Relaxed surfaces of RuRhAl2 (Fm-3m)

Miller indices refer to the conventional cell with roughly a = 5.9 Å. A slab's termination, or an adsorbate's site, needn't be the most stable one. Unless it was free, the lattice is the bulk crystal's, which may come from another functional.

A (110) slab (14 Al, 7 Rh and 7 Ru atoms), relaxed in PBEsol:
28
Lattice="4.1999 0 0 0 5.9396 0 0 0 27.0198" pbc="T T F"
Ru 0 0 7.247
Al 2.1 1.476 7.216
Al 2.1 4.463 7.216
Rh 0 2.97 7.266
Rh 2.1 0 9.341
Al 0 1.478 9.307
Ru 2.1 2.97 9.319
Al 0 4.462 9.307
Ru 0 0 11.412
Al 2.1 1.489 11.414
Rh 0 2.97 11.404
Al 2.1 4.45 11.414
Rh 2.1 0 13.51
Al 0 1.49 13.51
Ru 2.1 2.97 13.51
Al 0 4.449 13.51
Ru 0 0 15.607
Al 2.1 1.489 15.606
Rh 0 2.97 15.615
Al 2.1 4.45 15.606
Rh 2.1 0 17.679
Al 0 1.478 17.713
Ru 2.1 2.97 17.701
Al 0 4.462 17.713
Ru 0 0 19.773
Al 2.1 1.476 19.804
Rh 0 2.97 19.754
Al 2.1 4.463 19.804

A (331) slab (32 Al, 16 Rh and 16 Ru atoms), relaxed in PBEsol:
64
Lattice="8.3998 0 0 2.1 9.1535 0 0 0 25.3211" pbc="T T F"
Rh 4.207 2.766 7.406
Al 2.099 1.413 7.642
Al 6.306 1.408 7.646
Ru 8.4 0.009 7.956
Ru 6.303 9.149 7.954
Al 4.217 7.708 8.232
Al 8.385 7.71 8.234
Rh 2.094 6.276 8.615
Rh 6.307 6.259 8.614
Al 4.202 4.832 8.861
Al 8.397 4.802 8.902
Ru 2.103 3.393 9.217
Ru 6.293 3.383 9.224
Al 8.4 1.959 9.572
Al 4.199 1.89 9.66
Rh 2.089 0.48 9.985
Rh 6.312 0.479 9.995
Al 2.101 8.19 10.285
Al 6.299 8.19 10.283
Ru 4.201 6.744 10.615
Ru 8.4 6.752 10.622
Al 2.097 5.3 10.943
Al 6.303 5.293 10.951
Rh 4.202 3.856 11.312
Rh 8.399 3.856 11.296
Al 2.094 2.427 11.608
Al 6.307 2.423 11.622
Ru 4.195 0.968 12.003
Ru 8.405 0.966 11.984
Al 4.198 8.659 12.336
Al 8.401 8.671 12.341
Rh 2.099 7.225 12.661
Rh 6.3 7.228 12.66
Al 4.202 5.793 12.985
Al 8.399 5.782 12.98
Ru 2.105 4.331 13.318
Ru 6.295 4.333 13.338
Al 4.206 2.873 13.713
Al 8.392 2.877 13.699
Rh 2.098 1.443 14.009
Rh 6.3 1.443 14.025
Al 4.202 -0.001 14.378
Al 8.396 0.007 14.37
Ru 4.199 7.709 14.706
Ru 8.4 7.701 14.699
Al 2.101 6.263 15.038
Al 6.299 6.263 15.036
Rh 4.211 4.819 15.336
Rh 8.388 4.821 15.327
Al 6.3 3.341 15.749
Al 2.101 3.409 15.661
Ru 4.197 1.907 16.105
Ru 8.406 1.916 16.097
Al 6.303 0.497 16.419
Al 2.097 0.468 16.46
Rh 2.093 8.194 16.707
Rh 6.306 8.176 16.706
Al 4.183 6.745 17.09
Al 8.415 6.743 17.087
Ru 2.097 5.303 17.367
Ru 6.3 5.291 17.365
Al 4.2 3.887 17.679
Al 8.394 3.892 17.676
Rh 2.093 2.533 17.915

A (111) slab (20 Al, 10 Rh and 10 Ru atoms), relaxed in PBEsol:
40
Lattice="4.1999 0 0 0 7.2745 0 0 0 31.5661" pbc="T T F"
Rh 0 2.409 7.446
Al 2.1 1.172 8.032
Al 0 4.85 8.134
Ru 0 0.001 8.923
Ru 2.1 3.62 8.913
Al 2.1 6.039 9.729
Al 0 2.444 9.848
Rh 2.1 1.196 10.659
Rh 0 4.862 10.656
Al 2.1 3.643 11.479
Al 0 7.269 11.489
Ru 2.1 6.068 12.339
Ru 0 2.419 12.359
Al 2.1 1.209 13.223
Al 0 4.852 13.218
Rh 0 0 14.069
Rh 2.1 3.638 14.061
Al 0 2.426 14.931
Al 2.1 6.061 14.921
Ru 2.1 1.212 15.783
Ru 0 4.85 15.783
Al 2.1 3.639 16.645
Al 0 7.273 16.636
Rh 0 2.425 17.497
Rh 2.1 6.061 17.505
Al 2.1 1.216 18.343
Al 0 4.847 18.348
Ru 0 0.006 19.207
Ru 2.1 3.632 19.227
Al 0 2.43 20.077
Al 2.1 6.057 20.087
Rh 2.1 1.228 20.908
Rh 0 4.838 20.91
Al 0 7.255 21.718
Al 2.1 3.661 21.837
Ru 0 2.424 22.643
Ru 2.1 6.079 22.654
Al 0 4.849 23.432
Al 2.1 1.253 23.534
Rh 0 0.016 24.12

A (210) slab (32 Al, 16 Rh and 16 Ru atoms), relaxed in PBEsol:
64
Lattice="5.9396 0 0 0 13.2813 0 0 0 25.0451" pbc="T T F"
Al 1.475 1.781 7.349
Al 4.465 1.781 7.349
Ru 0 13.202 7.942
Ru 2.97 6.735 8.026
Rh 2.97 13.203 7.968
Rh 0 6.653 8.054
Al 1.513 4.732 8.55
Al 4.427 4.732 8.55
Al 1.484 11.213 8.551
Al 4.455 11.213 8.551
Rh 0 2.714 9.144
Ru 2.97 2.724 9.105
Rh 2.97 9.249 9.211
Ru 0 9.253 9.172
Al 1.476 0.652 9.88
Al 4.464 0.652 9.88
Al 1.483 7.299 9.93
Al 4.456 7.299 9.93
Ru 2.97 11.934 10.542
Ru 0 5.288 10.56
Rh 2.97 5.301 10.575
Rh 0 11.94 10.555
Al 1.473 9.942 11.144
Al 4.466 9.942 11.144
Al 1.487 3.312 11.187
Al 4.452 3.312 11.187
Rh 2.97 1.337 11.837
Ru 0 1.331 11.854
Rh 0 7.981 11.894
Ru 2.97 7.981 11.892
Al 1.479 5.984 12.536
Al 4.461 5.984 12.536
Al 1.491 12.61 12.509
Al 4.449 12.61 12.509
Rh 0 3.976 13.208
Ru 2.97 3.981 13.191
Ru 0 10.613 13.153
Rh 2.97 10.613 13.151
Al 1.482 2 13.858
Al 4.457 2 13.858
Al 1.497 8.652 13.901
Al 4.443 8.652 13.901
Rh 0 0.011 14.47
Ru 2.97 0.024 14.485
Ru 0 6.66 14.503
Rh 2.97 6.654 14.49
Al 1.487 11.295 15.115
Al 4.453 11.295 15.115
Al 1.494 4.66 15.165
Al 4.446 4.66 15.165
Rh 0 9.344 15.834
Ru 0 2.588 15.94
Rh 2.97 2.599 15.902
Ru 2.97 9.341 15.873
Al 1.457 0.58 16.495
Al 4.483 0.58 16.495
Al 1.485 7.38 16.494
Al 4.454 7.38 16.494
Ru 0 11.859 17.019
Rh 2.97 11.941 16.991
Rh 0 5.391 17.077
Ru 2.97 5.392 17.103
Al 1.495 3.532 17.696
Al 4.444 3.532 17.696
